Relaxed structures: amorphous SiO2/HfO2 with an oxide layer of 75% Cs and 25% P

Each slab has the added oxide between SiO2 below and HfO2 above. Learned potentials melted, quenched and relaxed it. DFT then relaxed only its middle, for up to 12 steps.

A slab (Cs6Hf24O104P2Si24), relaxed in r2SCAN:
160
Lattice="10.5 0 0 0 10.5 0 0 0 30" pbc="T T F"
O 3.771 7.743 5.076
O 9.585 5.311 5.179
O 9.465 2.635 5.302
O 9.933 0.17 5.354
O 1.26 6.575 5.353
O 5.697 9.625 5.356
O 1.648 9.165 5.454
O 7.476 1.032 5.717
O 9.752 8.157 5.732
O 6.062 6.858 5.847
Si 2.315 7.725 5.772
Si 10.224 6.617 5.917
Si 5.131 8.196 5.863
Si 9.016 1.282 6.07
O 4.958 1.707 6.053
Si 9.757 3.975 6.107
Si 0.182 9.459 6.07
Si 6.038 0.501 6.179
O 5.662 4.224 6.421
O 0.708 3.971 6.825
Si 4.71 3.021 6.991
O 3.136 3.356 7.019
Si 5.891 5.716 7.021
O 8.655 4.036 7.296
O 2.402 7.455 7.382
O 4.741 8.423 7.434
O 9.818 6.382 7.489
O 0.458 9.829 7.646
O 6.136 0.165 7.739
O 9.345 1.273 7.691
Si 1.774 3.389 7.89
O 4.539 5.926 7.913
O 7.151 5.95 8.01
Si 8.667 5.42 8.13
Si 3.788 7.325 8.189
O 1.317 1.88 8.321
Si 0.189 0.711 8.479
O 5.104 2.772 8.535
O 2.171 4.169 9.275
O 4.089 10.298 9.341
Si 5.72 10.34 9.252
O 8.944 5.063 9.683
O 3.52 7.789 9.715
O 6.41 9.005 9.773
O 10.18 0.35 9.948
Si 5.582 2.604 10.051
O 6.087 1.081 10.269
O 6.926 3.457 10.414
Si 3.371 9.294 10.377
O 1.804 9.6 10.461
Si 2.954 4.055 10.727
O 4.183 2.972 10.848
Cs 0.553 6.9 10.77
Si 8.357 4.109 10.859
O 5.994 6.667 10.888
O 8.499 7.744 10.934
Si 6.98 8.015 10.971
O 9.627 3.081 11.134
O 3.631 5.46 11.115
Si 0.64 10.469 11.22
O 1.291 1.458 11.529
O 1.695 3.908 11.777
O 3.996 9.474 11.847
Si 0.517 2.797 11.937
Si 4.91 6.07 11.915
O 8.094 4.846 12.256
O 6.47 8.736 12.383
O 0.015 9.834 12.486
O 5.551 4.899 12.852
O 4.382 7.212 12.935
Si 4.953 8.773 13.012
Cs 7.86 0.78 13.101
O 0.073 2.588 13.508
Si 7.04 4.784 13.514
Cs 9.556 7.845 14.217
O 7.208 3.474 14.449
O 4.887 9.444 14.418
Cs 2.414 0.496 14.538
O 9.95 4.84 14.462
O 7.367 5.939 14.616
P 10.48 3.474 14.809
O 1.352 3.437 15.481
Cs 4.292 6.256 15.808
O 9.519 2.845 15.852
Hf 8.114 4.616 16.006
O 0.893 9.317 16.194
Cs 6.234 0.002 17.176
O 9.734 5.062 17.272
O 9.341 10.308 17.345
O 6.822 5.022 17.351
O 9.8 7.819 17.433
P 10.467 9.191 17.358
Hf 0.771 3.776 17.542
O 2.409 4.737 17.618
O 0.806 2.107 18.749
O 0.634 9.586 18.75
O 4.542 6.36 18.802
O 8.119 1.911 18.888
O 7.845 7.283 18.929
Hf 9.7 6.282 18.983
O 1.179 7.064 18.958
Hf 9.696 0.745 19.175
O 4.451 1.19 19.322
Hf 2.736 5.817 19.348
Hf 6.415 5.829 19.261
O 0.561 4.611 19.53
O 8.372 4.82 19.817
O 5.967 3.99 20.009
O 6.132 9.415 20.136
O 2.961 4.102 20.377
O 2.807 9.447 20.439
Hf 4.485 2.775 20.516
Hf 7.803 3.035 20.469
Hf 1.181 8.348 20.525
O 9.158 9.881 20.459
Hf 1.167 3.001 20.602
Hf 7.778 8.402 20.614
Hf 4.502 10.275 20.715
O 9.764 7.22 20.887
O 9.778 2.087 20.962
O 2.7 1.7 21.13
O 6.185 1.697 21.15
O 6.451 6.827 21.074
O 2.497 6.887 21.087
O 0.967 3.025 22.689
O 4.472 3.024 22.683
O 7.971 3.025 22.686
O 0.972 8.275 22.699
O 4.473 8.276 22.699
O 7.975 8.278 22.701
O 0.971 0.498 22.887
O 4.471 0.496 22.886
O 7.971 0.497 22.894
O 0.973 5.749 22.887
O 4.473 5.75 22.882
O 7.972 5.752 22.888
Hf 2.721 1.614 23.169
Hf 6.221 1.612 23.171
Hf 9.72 1.615 23.175
Hf 2.723 6.867 23.18
Hf 6.222 6.867 23.179
Hf 9.723 6.868 23.181
Hf 0.971 4.278 24.273
Hf 4.471 4.277 24.268
Hf 7.97 4.276 24.271
Hf 0.971 9.531 24.282
Hf 4.471 9.531 24.283
Hf 7.971 9.529 24.286
O 2.722 2.985 24.639
O 6.22 2.983 24.64
O 9.718 2.985 24.646
O 2.721 0.181 24.704
O 6.218 0.178 24.707
O 9.722 0.18 24.708
O 2.723 5.425 24.701
O 6.219 5.424 24.701
O 9.721 5.425 24.701
O 2.721 8.237 24.653
O 6.223 8.235 24.655
O 9.724 8.237 24.657

A slab (Cs6Hf24O104P2Si24), relaxed in r2SCAN:
160
Lattice="10.5 0 0 0 10.5 0 0 0 31" pbc="T T F"
O 0.125 0.099 5.489
O 0.422 7.996 5.547
O 2.744 9.601 5.696
O 8.546 9.056 5.793
O 8.246 1.367 5.914
Si 1.164 9.407 5.955
O 7.656 3.997 6.098
O 8.871 6.288 6.057
Si 9.131 0.048 6.196
Si 9.46 7.758 6.277
O 4.395 0.877 6.646
O 6.388 6.367 6.633
O 4.925 8.612 6.711
Si 7.702 5.45 6.832
Si 7.792 2.586 6.903
Si 3.871 9.848 6.881
O 3.899 6.18 7.354
Si 5.206 7.167 7.394
O 3.931 3.467 7.457
O 6.352 2.299 7.557
O 1.158 9.436 7.567
Si 4.771 2.083 7.689
O 9.299 10.493 7.826
O 9.624 7.905 7.912
O 8.867 2.793 8.115
Si 3.706 4.853 8.289
O 7.91 5.144 8.438
Si 10.282 9.322 8.373
O 3.472 9.816 8.469
O 2.251 5.004 8.988
O 5.641 7.363 8.959
O 4.45 1.598 9.202
Si 8.786 3.986 9.226
O 4.859 4.874 9.421
O 10.263 4.552 9.472
Si 3.638 0.318 9.714
O 0.186 9.414 9.933
Si 5.443 6.228 10.108
O 2.133 0.769 10.181
Si 1.117 5.09 10.158
O 8.206 3.388 10.608
O 6.843 5.828 10.746
O 0.746 6.576 10.797
Si 1.18 10.207 10.95
O 4.439 10.213 10.987
O 4.443 6.615 11.31
O 1.533 4.177 11.429
O 2.216 9.283 11.805
O 8.196 9.848 11.919
O 8.864 6.541 12.01
O 0.185 0.334 12.052
Si 8.376 3.259 12.226
Si 7.405 5.956 12.243
Si 10.431 6.806 12.202
Si 3.697 9.692 12.35
Cs 4.288 3.263 12.532
O 7.653 1.892 12.719
O 9.885 3.41 12.71
Si 9.652 9.762 12.703
O 10.407 8.332 12.817
O 7.487 4.463 12.893
Si 4.725 6.87 12.924
Si 0.859 4.134 12.967
Si 7.637 0.329 13.136
O 6.392 6.864 13.093
O 4.319 8.434 13.097
O 0.507 5.754 13.278
O 3.761 0.366 13.481
O 6.27 10.393 13.794
O 4.038 5.923 13.946
O 1.764 3.479 14.03
O 8.992 10.444 14.056
Si 4.914 0.272 14.683
Cs 1.962 7.874 15.489
O 5.24 1.576 15.558
O 4.583 9.69 15.815
Cs 5.849 7.118 16.204
Cs 3.297 3.916 16.471
O 1.323 10.45 16.577
Cs 8.925 0.146 17.063
Cs 8.034 4.106 17.101
O 8.555 7.341 17.104
Hf 5.136 0.451 17.468
O 3.276 1.187 17.649
P 1.882 0.538 17.827
O 6.168 9.302 18.013
O 6.4 1.851 18.085
O 0.989 1.672 18.398
O 5.516 5.483 18.514
P 9.104 7.334 18.482
O 9.9 6.039 18.777
O 10.059 8.499 18.774
O 2.094 9.957 18.938
O 7.947 7.429 19.611
O 5.019 0.305 19.801
O 2.044 3.886 19.938
O 7.36 3.7 19.997
O 10.005 3.672 20.04
O 1.818 7.097 20.001
Hf 6.162 9.176 19.963
O 7.664 0.225 20.067
Hf 6.304 1.851 20.087
Hf 5.825 5.054 20.28
Hf 0.694 5.379 20.267
Hf 0.926 9.004 20.289
O 10.482 0.275 20.407
Hf 0.726 2.141 20.41
O 4.828 3.201 20.557
O 4.794 7.899 20.605
Hf 8.605 3.735 21.583
Hf 3.2 3.771 21.595
O 4.334 5.485 21.59
O 9.705 5.641 21.605
Hf 3.215 7.209 21.555
O 9.786 8.717 21.589
Hf 8.839 0.177 21.656
Hf 8.434 7.247 21.674
O 9.727 2.045 21.893
O 7.205 1.99 22.008
O 2.005 2.143 21.956
O 1.87 5.441 22.031
O 7.17 5.537 21.95
O 2.037 8.848 21.966
O 7.195 8.93 21.956
O 3.116 0.228 23.685
O 8.369 0.229 23.697
O 3.117 3.735 23.69
O 8.368 3.732 23.698
O 3.116 7.228 23.687
O 8.369 7.226 23.697
O 0.59 0.228 23.883
O 5.841 0.229 23.887
O 0.587 3.732 23.877
O 5.842 3.73 23.887
O 0.586 7.225 23.883
O 5.84 7.23 23.889
Hf 1.706 1.981 24.165
Hf 6.959 1.979 24.177
Hf 1.707 5.479 24.17
Hf 6.959 5.481 24.181
Hf 1.704 8.977 24.167
Hf 6.957 8.979 24.179
Hf 4.367 0.228 25.271
Hf 9.624 0.227 25.278
Hf 4.37 3.729 25.275
Hf 9.625 3.728 25.279
Hf 4.366 7.229 25.275
Hf 9.622 7.226 25.281
O 3.074 1.98 25.639
O 3.072 5.488 25.648
O 3.073 8.98 25.64
O 0.271 1.981 25.694
O 5.515 1.979 25.699
O 8.328 1.979 25.652
O 0.271 5.474 25.701
O 5.514 5.477 25.703
O 8.326 5.485 25.657
O 0.272 8.976 25.7
O 5.515 8.98 25.703
O 8.329 8.981 25.65

A slab (Cs6Hf24O104P2Si24), relaxed in r2SCAN:
160
Lattice="10.5 0 0 0 10.5 0 0 0 30" pbc="T T F"
O 7.008 1.477 5.04
O 7.602 4.289 5.073
O 7.91 9.407 5.126
O 3.692 1.853 5.241
O 3.615 4.779 5.341
O 8.846 6.849 5.299
O 2.352 7.379 5.416
O 5.194 10.15 5.444
O 0.074 8.82 5.649
O 2.514 9.981 5.742
Si 6.789 10.482 5.685
Si 7.038 2.917 5.81
Si 7.943 5.652 5.946
Si 9.007 8.393 5.851
Si 3.836 0.393 5.995
Si 3.943 3.288 5.995
Si 1.629 8.667 6.137
Si 2.973 6.073 6.163
O 6.534 6.389 6.258
O 5.534 3.272 6.351
O 1.665 5.462 6.915
O 8.116 2.613 6.976
O 2.869 3.189 7.225
O 4.109 6.675 7.169
O 8.678 5.124 7.31
O 6.96 10.434 7.306
O 8.649 8.45 7.45
O 0.127 3.354 7.529
O 3.984 0.674 7.6
Si 5.672 6.67 7.589
Si 1.584 4.051 7.693
Si 9.042 3.619 7.824
O 1.655 8.47 7.763
Si 7.398 9.168 8.226
O 6.181 8.06 8.285
O 5.913 5.393 8.557
Si 3.656 0.644 9.127
O 2.137 0.078 9.342
O 1.743 4.264 9.296
Si 1.619 9.021 9.267
O 8.758 3.425 9.389
O 3.95 2.149 9.548
O 7.818 9.823 9.648
O 0.13 8.822 9.876
O 4.737 10.263 9.977
Si 5.727 5.302 10.207
O 2.646 8.234 10.257
O 5.574 3.747 10.723
O 4.327 5.944 10.723
O 7.036 6.023 10.828
Si 9.129 3.069 10.918
Si 1.609 3.957 10.873
Si 4.326 2.745 10.997
O 0.251 3.08 11.136
Si 7.993 10.464 11.13
O 8.462 1.559 11.216
Si 10.176 8.423 11.397
O 2.825 3.075 11.498
O 9.48 6.959 11.46
Si 4.984 10.494 11.562
O 1.872 5.348 11.668
O 8.624 4.284 11.865
Si 2.67 8.463 11.862
O 9.131 9.588 11.902
O 6.554 10.174 11.903
O 4.844 1.556 11.982
Si 8.23 5.93 11.965
Si 3.446 5.721 12.131
O 1.077 8.675 12.274
O 3.736 9.682 12.275
O 3.248 7.245 12.7
O 4.159 4.826 13.193
O 7.798 6.264 13.426
Cs 6.522 3.769 14.339
Cs 1.718 0.265 14.535
Cs 5.426 7.883 14.755
O 2.68 8.109 15.764
O 3.838 1.023 16.043
Cs 3.382 4.622 16.091
Cs 8.831 6.698 16.066
Cs 8.511 0.47 16.296
O 6.103 5.954 16.782
O 5.911 2.127 16.937
P 1.748 8.012 16.918
O 0.643 9.123 16.894
O 5.755 10.059 16.924
P 4.966 0.894 16.999
O 1.159 6.564 17.051
O 2.345 8.285 18.354
O 7.455 7.958 18.539
O 4.568 0.917 18.555
O 7.317 4.19 18.648
O 1.999 4.182 18.733
O 10.008 4.244 18.739
Hf 6.095 6.008 18.66
O 1.936 0.887 18.766
O 9.945 0.851 18.757
O 4.771 4.31 18.787
O 4.897 7.773 18.824
O 7.16 0.789 18.87
Hf 0.714 5.889 19.025
O 10.236 7.76 18.985
Hf 6.162 9.431 19.033
Hf 6.122 2.641 19.078
Hf 0.762 9.664 19.084
Hf 0.824 2.55 19.254
O 2.266 6.193 20.235
Hf 3.345 0.814 20.302
Hf 8.591 0.792 20.33
Hf 8.603 4.321 20.27
Hf 3.44 4.361 20.274
O 7.539 6.082 20.306
Hf 3.517 7.828 20.265
Hf 8.668 7.781 20.267
O 2.248 9.534 20.505
O 7.512 2.581 20.591
O 7.52 9.485 20.574
O 4.797 9.649 20.649
O 4.778 2.503 20.68
O 2.254 2.56 20.657
O 10.044 5.941 20.748
O 10.032 9.639 20.733
O 10.026 2.545 20.773
O 4.712 6.053 20.761
O 3.625 0.815 22.41
O 8.874 0.797 22.41
O 3.625 4.308 22.404
O 8.875 4.298 22.404
O 3.624 7.817 22.407
O 8.874 7.801 22.408
O 0.904 0.808 22.606
O 6.154 0.806 22.603
O 0.904 4.305 22.606
O 6.154 4.305 22.6
O 0.902 7.81 22.607
O 6.154 7.809 22.602
Hf 5.039 2.556 22.889
Hf 10.29 2.555 22.891
Hf 5.042 6.057 22.885
Hf 10.292 6.054 22.891
Hf 5.037 9.558 22.892
Hf 10.288 9.557 22.894
Hf 2.374 0.81 23.997
Hf 7.623 0.8 23.994
Hf 2.379 4.308 23.992
Hf 7.627 4.3 23.99
Hf 2.377 7.811 23.994
Hf 7.625 7.801 23.993
O 8.919 2.549 24.362
O 1.229 2.56 24.422
O 3.672 2.563 24.366
O 6.478 2.554 24.417
O 8.924 6.045 24.363
O 1.234 6.06 24.417
O 3.675 6.06 24.358
O 6.481 6.054 24.414
O 8.919 9.546 24.368
O 1.227 9.562 24.423
O 3.67 9.562 24.367
O 6.477 9.553 24.42

A slab (Cs6Hf24O104P2Si24), relaxed in r2SCAN:
160
Lattice="10.5 0 0 0 10.5 0 0 0 31" pbc="T T F"
O 9.705 2.914 5.536
O 0.666 5.363 5.454
O 2.442 7.147 5.823
O 4.953 0.424 5.894
O 10.183 0.298 5.963
O 7.594 1.298 5.974
O 0.193 8.203 6.06
O 2.316 9.972 6.061
Si 9.18 1.547 6.312
Si 10.303 4.247 6.269
O 4.221 5.457 6.302
Si 0.956 6.766 6.277
O 5.508 2.968 6.43
O 4.506 8.368 6.522
Si 0.749 9.684 6.526
Si 6.073 1.426 6.576
O 6.653 5.391 6.567
Si 3.874 9.891 6.597
O 9.153 5.271 6.728
Si 3.725 6.947 6.759
Si 5.353 4.503 6.947
O 0.578 3.699 7.591
Si 7.882 5.614 7.573
O 9.308 1.839 7.911
O 0.909 6.389 7.876
O 6.154 0.969 8.142
O 7.91 7.113 8.223
O 0.769 9.697 8.159
O 3.804 10.355 8.161
O 3.369 6.848 8.356
O 5.13 4.514 8.568
Si 10.492 2.656 8.686
O 7.689 4.542 8.794
Si 4.909 0.551 9.111
O 1.204 1.643 9.064
Si 2.011 6.292 9.062
Si 0.98 0.089 9.474
Si 6.317 4.76 9.653
O 4.38 1.945 9.766
O 2.237 4.834 9.791
Si 7.754 7.195 9.838
O 9.878 3.328 10.008
O 6.42 6.291 10.207
O 1.523 7.25 10.278
O 10.145 0.064 10.405
O 2.193 10.066 10.415
O 5.265 10.128 10.391
O 9.074 6.493 10.469
O 7.661 8.649 10.525
O 6.121 3.724 10.848
Si 4.925 2.665 11.114
Si 2.392 4.394 11.37
Si 9.99 3.405 11.627
O 3.66 3.471 11.712
O 1.07 3.648 11.918
Si 1.591 7.035 11.884
Si 10.001 0.406 11.985
Si 2.279 9.894 12.022
Si 5.252 10.474 12.014
O 5.578 1.566 12.103
Si 9.188 6.244 12.076
O 9.571 1.954 12.245
O 9.09 4.625 12.209
O 2.57 5.785 12.206
Si 7.742 8.814 12.161
O 0.151 6.744 12.537
O 2.173 8.368 12.547
O 6.309 9.411 12.629
O 8.904 9.878 12.569
O 3.717 10.357 12.557
O 0.994 0.194 12.651
O 8.082 7.292 12.716
O 5.524 0.575 14.887
Cs 5.907 6.59 15.101
O 9.064 4.289 15.166
Cs 8.715 1.511 15.616
Cs 2.216 10.457 15.645
Cs 1.254 6.8 15.766
O 7.141 9.31 15.805
O 8.763 6.639 15.966
P 5.903 10.193 16.058
P 8.905 5.135 16.412
O 4.694 9.236 16.357
O 10.003 9.233 16.419
Cs 5.129 3.17 16.52
O 7.58 4.784 17.156
Hf 8.518 8.324 17.196
O 6.245 0.602 17.28
O 10.158 5.062 17.317
O 3.627 6.274 17.383
O 6.466 7.228 17.797
Hf 4.249 8.126 18.07
Cs 0.387 0.646 18.517
O 2.531 8.926 18.657
O 9.167 7.155 18.764
O 8.411 9.543 18.885
O 1.634 4.217 19.055
O 5.284 4.439 19.078
Hf 6.956 5.739 19.084
O 8.245 1.893 19.24
Hf 3.336 5.369 19.205
O 5.377 9.444 19.155
Hf 6.92 0.385 19.333
O 8.702 4.712 19.503
Hf 0.02 5.68 19.497
O 1.897 6.66 19.685
O 4.54 6.971 19.802
O 3.35 2.218 20.16
O 5.956 1.504 20.567
O 7.131 7.127 20.599
Hf 8.86 8.354 20.6
Hf 8.808 3.134 20.709
Hf 1.728 8.451 20.651
O 0.049 2.028 20.756
Hf 1.701 3.07 20.788
Hf 5.093 3.185 20.776
O 10.407 7.136 20.947
Hf 5.447 8.411 20.855
O 0.094 9.616 21.022
O 6.933 4.176 21.21
O 0.05 4.491 21.207
O 3.451 4.568 21.206
O 7.121 9.686 21.173
O 3.521 9.247 21.264
O 1.756 3.213 22.869
O 5.258 3.21 22.864
O 8.757 3.214 22.863
O 1.764 8.463 22.851
O 5.258 8.462 22.861
O 8.758 8.464 22.854
O 1.762 0.493 23.047
O 5.263 0.489 23.06
O 8.76 0.492 23.055
O 1.764 5.738 23.053
O 5.261 5.738 23.054
O 8.761 5.742 23.052
Hf 0.01 4.626 23.348
Hf 3.512 4.623 23.347
Hf 7.011 4.624 23.343
Hf 0.011 9.879 23.333
Hf 3.51 9.875 23.339
Hf 7.011 9.876 23.345
Hf 1.76 1.958 24.449
Hf 5.262 1.961 24.449
Hf 8.761 1.963 24.447
Hf 1.764 7.215 24.437
Hf 5.262 7.209 24.444
Hf 8.762 7.214 24.44
O 0.004 3.259 24.825
O 3.51 3.255 24.823
O 7.009 3.255 24.818
O 0.012 8.509 24.804
O 3.506 8.507 24.814
O 7.014 8.504 24.817
O 0.013 0.815 24.865
O 3.507 0.812 24.868
O 7.014 0.813 24.875
O 0.013 6.069 24.867
O 3.513 6.064 24.869
O 7.012 6.063 24.868

A slab (Cs6Hf24O104P2Si24), relaxed in r2SCAN:
160
Lattice="10.5 0 0 0 10.5 0 0 0 31" pbc="T T F"
O 9.567 7.525 5.375
O 6.724 8.22 5.353
O 1.742 6.793 5.83
O 4.538 7.1 5.874
Si 8.147 7.855 6.143
Si 5.357 8.448 6.292
Si 0.199 6.823 6.353
O 7.968 3.675 6.523
O 10.166 5.298 6.602
Si 3.17 6.574 6.603
O 4.016 9.436 6.634
O 6.979 1.038 6.815
O 5.403 3.307 6.803
O 3.407 5.007 6.854
O 8.493 9.266 6.925
O 7.877 6.436 6.987
Si 6.842 2.643 7.151
Si 8.683 5.002 7.209
O 6.141 8.973 7.649
Si 7.304 10.127 7.636
Cs 1.269 2.117 7.671
Si 4.506 4.257 7.77
O 0.11 7.643 7.755
O 3.148 7.397 8.007
Si 3.329 9.028 8.082
O 1.824 9.548 8.332
O 5.345 5.358 8.683
O 6.963 2.756 8.761
O 3.683 3.305 8.781
O 8.854 4.557 8.782
Si 0.592 8.653 8.919
O 7.638 0.006 9.163
O 9.391 1.949 9.408
O 4.172 9.455 9.398
O 10.077 9.801 9.402
Si 8.323 3.203 9.53
Si 9.027 0.406 9.89
O 0.941 7.812 10.238
Si 5.265 5.902 10.258
Si 3.55 3.409 10.484
O 4.59 7.325 10.484
O 1.996 3.733 10.732
O 6.777 5.961 10.826
O 4.484 4.649 10.96
Si 4.25 8.898 11.026
O 7.989 3.418 11.055
O 9.227 6.789 11.197
O 4.064 2.074 11.271
O 2.947 10.055 11.39
O 5.384 10.13 11.378
O 8.977 0.487 11.46
Si 0.261 7.197 11.585
Si 4.122 0.56 11.899
O 1.156 5.955 12.001
Si 7.848 6.398 11.954
O 10.368 3.744 12.176
Si 1.411 4.338 12.209
Si 8.807 3.686 12.445
O 4.151 8.306 12.684
O 7.257 7.667 12.762
O 0.123 8.29 12.781
O 8.171 5.11 12.932
Si 8.718 0.784 13.025
O 8.494 2.354 13.326
O 2.326 3.973 13.392
O 7.434 10.385 13.39
O 4.238 0.373 13.554
O 9.997 0.171 13.825
Si 7.278 8.845 13.879
Cs 5.127 3.693 13.974
Si 4.353 9.257 13.964
Si 10.183 9.077 14.118
O 5.837 8.88 14.639
O 8.708 8.564 14.676
O 3.296 8.918 15.184
O 0.775 8.814 15.277
O 1.98 0.454 15.949
O 7.139 2.545 15.962
O 7.122 5.102 15.971
P 2.046 9.484 16.034
P 7.156 3.821 16.794
Cs 9.832 6.257 16.793
Cs 9.672 1.22 16.902
Cs 4.607 6.431 16.925
Cs 4.887 1.026 17.013
O 2.083 8.819 17.383
O 5.816 3.803 17.654
O 8.483 3.817 17.653
O 0.229 2.502 19.397
O 3.606 2.497 19.397
O 0.073 7.75 19.377
O 3.791 7.748 19.422
O 7.164 7.758 19.443
O 0.102 10.222 19.446
O 7.166 2.478 19.511
O 0.225 4.985 19.452
O 3.613 4.989 19.455
O 3.755 10.216 19.477
O 7.166 10.223 19.492
O 7.163 4.99 19.616
Hf 5.441 3.689 19.749
Hf 1.93 8.922 19.667
Hf 8.885 3.69 19.752
Hf 1.921 3.668 19.902
Hf 8.904 8.921 19.922
Hf 5.448 8.919 19.96
Hf 0.177 1.093 20.959
Hf 3.661 1.099 20.969
Hf 7.171 1.119 20.996
Hf 0.163 6.339 20.954
Hf 3.682 6.335 20.971
Hf 7.174 6.346 21.028
O 1.919 7.473 21.089
O 5.384 2.21 21.203
O 8.955 2.21 21.202
O 1.917 2.229 21.302
O 5.43 7.485 21.342
O 8.925 7.487 21.306
O 1.917 10.174 21.348
O 5.372 4.957 21.428
O 8.964 4.959 21.425
O 1.921 4.962 21.462
O 5.428 10.209 21.488
O 8.925 10.201 21.471
O 0.166 0.85 23.131
O 3.677 0.852 23.128
O 7.171 0.857 23.128
O 0.174 6.1 23.123
O 3.669 6.102 23.125
O 7.17 6.105 23.122
O 0.172 3.571 23.319
O 3.67 3.573 23.315
O 7.17 3.578 23.323
O 0.169 8.823 23.32
O 3.67 8.824 23.325
O 7.169 8.828 23.319
Hf 1.921 4.689 23.606
Hf 5.42 4.691 23.605
Hf 8.922 4.689 23.606
Hf 1.919 9.937 23.611
Hf 5.42 9.943 23.613
Hf 8.919 9.943 23.612
Hf 0.17 2.104 24.714
Hf 3.671 2.105 24.71
Hf 7.17 2.105 24.714
Hf 0.169 7.35 24.709
Hf 3.669 7.352 24.712
Hf 7.169 7.355 24.707
O 1.922 0.808 25.08
O 5.424 0.81 25.088
O 8.917 0.809 25.089
O 1.921 3.25 25.136
O 5.418 3.253 25.135
O 8.921 3.252 25.137
O 1.92 6.056 25.081
O 5.419 6.059 25.08
O 8.922 6.059 25.077
O 1.917 8.499 25.139
O 5.42 8.501 25.138
O 8.918 8.5 25.136

A slab (Cs6Hf24O104P2Si24), relaxed in r2SCAN:
160
Lattice="10.5 0 0 0 10.5 0 0 0 31" pbc="T T F"
O 8.241 4.316 5.449
O 5.349 4.508 5.581
O 0.232 5.026 5.568
O 10.277 2.437 5.97
O 2.716 5.594 5.982
O 0.695 7.567 6.038
Si 9.689 3.949 6.154
O 0.072 10.287 6.217
Si 6.854 4.629 6.263
O 8.18 1.117 6.411
Si 1.188 6.043 6.386
O 2.595 9.152 6.397
Si 3.985 4.705 6.507
O 5.634 1.477 6.63
O 3.477 3.138 6.745
Si 0.996 9.025 6.705
Si 9.772 1.103 6.769
O 6.851 6.189 6.773
O 5.046 8.304 7.21
Si 7.044 1.832 7.325
Si 4.295 1.884 7.443
O 6.988 3.467 7.415
Si 3.743 9.258 7.547
Si 5.669 6.847 7.713
O 3.729 0.395 7.76
O 9.613 4.097 7.782
O 4.532 5.652 7.757
O 0.929 5.877 7.997
O 0.747 9.041 8.316
O 9.845 1.242 8.42
O 7.288 1.22 8.822
O 4.702 2.615 8.827
Si 10.188 5.199 8.82
O 3.22 8.6 8.94
O 8.946 6.193 9.104
O 6.398 7.083 9.138
Si 8.73 1.354 9.61
Si 1.703 8.832 9.622
Si 7.668 6.502 10.006
O 0.262 4.511 10.117
O 8.913 2.727 10.415
Si 4.514 2.895 10.388
O 1.39 7.528 10.504
O 1.645 10.099 10.641
O 8.682 0.068 10.656
O 3.625 4.235 10.732
O 0.565 1.844 10.993
O 7.26 5.249 10.97
O 8.153 7.671 11.008
O 3.67 1.698 11.106
O 5.969 2.702 11.124
Si 10.343 3.357 11.219
Cs 4.965 9.05 11.45
Si 1.134 0.601 11.831
Si 2.605 4.425 12.055
O 1.186 3.736 12.203
Si 1.528 7.384 12.159
Si 8.742 0.012 12.275
O 9.329 4.09 12.373
Si 7.9 4.801 12.422
O 2.401 5.986 12.388
Si 8.827 7.562 12.491
Si 6.439 2.274 12.63
O 10.406 7.281 12.591
O 10.301 0.179 12.726
Si 3.577 1.921 12.732
O 7.64 1.146 12.795
O 2.32 8.531 12.857
O 2.284 0.968 13.005
O 8.353 9.071 13.004
O 3.455 3.491 13.156
O 6.927 3.731 13.229
O 8.058 6.273 13.211
O 5.096 1.538 13.303
Cs 9.78 2.242 15.255
Cs 3.707 9.525 15.29
O 6.835 2.272 16.39
Cs 7.104 5.491 16.378
Cs 1.901 5.846 16.4
O 1.331 9.018 16.403
Cs 7.22 9.527 16.497
O 4.933 7.536 17.183
O 10.192 4.005 17.315
O 10.008 0.029 17.374
O 4.865 0.981 17.359
P 5.71 2.286 17.369
O 4.856 3.58 17.359
O 9.762 7.948 17.391
P 0.24 9.144 17.386
O 6.178 2.28 18.907
O 0.698 9.113 18.932
Hf 4.741 7.539 19.042
Hf 9.851 4.235 19.123
O 5.872 5.701 19.106
O 5.918 9.361 19.095
O 8.903 2.259 19.248
O 3.331 5.768 19.163
O 0.594 5.944 19.208
O 8.527 5.857 19.177
O 3.394 9.312 19.177
O 3.524 2.276 19.36
Hf 4.606 4.145 19.443
O 8.61 9.29 19.396
Hf 4.651 0.443 19.457
Hf 9.736 0.471 19.471
Hf 9.795 7.48 19.57
O 0.918 3.738 20.351
O 0.933 0.668 20.47
Hf 7.372 2.344 20.733
Hf 7.165 5.768 20.723
Hf 2.006 5.859 20.687
Hf 2.092 9.223 20.701
Hf 2.175 2.295 20.803
O 6.078 7.528 20.822
Hf 7.123 9.266 20.766
O 6.095 0.633 20.899
O 6.039 3.938 20.897
O 0.781 7.652 20.989
O 3.289 7.531 21.144
O 3.373 0.446 21.21
O 8.627 0.579 21.212
O 3.328 4.121 21.201
O 8.575 4.056 21.167
O 8.566 7.482 21.222
O 2.188 2.295 22.858
O 7.438 2.288 22.858
O 2.187 5.79 22.857
O 7.437 5.792 22.857
O 2.186 9.288 22.856
O 7.436 9.291 22.859
O 4.716 2.29 23.055
O 9.968 2.289 23.054
O 4.716 5.791 23.053
O 9.966 5.785 23.054
O 4.717 9.29 23.054
O 9.964 9.288 23.054
Hf 3.604 0.539 23.338
Hf 8.853 0.54 23.34
Hf 3.602 4.04 23.341
Hf 8.853 4.037 23.341
Hf 3.602 7.541 23.34
Hf 8.852 7.537 23.34
Hf 0.94 2.289 24.444
Hf 6.19 2.289 24.444
Hf 0.94 5.787 24.444
Hf 6.188 5.79 24.443
Hf 0.939 9.287 24.441
Hf 6.19 9.29 24.445
O 2.236 0.541 24.809
O 7.487 0.542 24.816
O 2.236 4.042 24.816
O 7.484 4.04 24.812
O 2.237 7.539 24.814
O 7.488 7.54 24.816
O 5.044 0.539 24.869
O 10.295 0.539 24.867
O 5.043 4.041 24.868
O 10.293 4.037 24.87
O 5.045 7.542 24.867
O 10.296 7.537 24.864
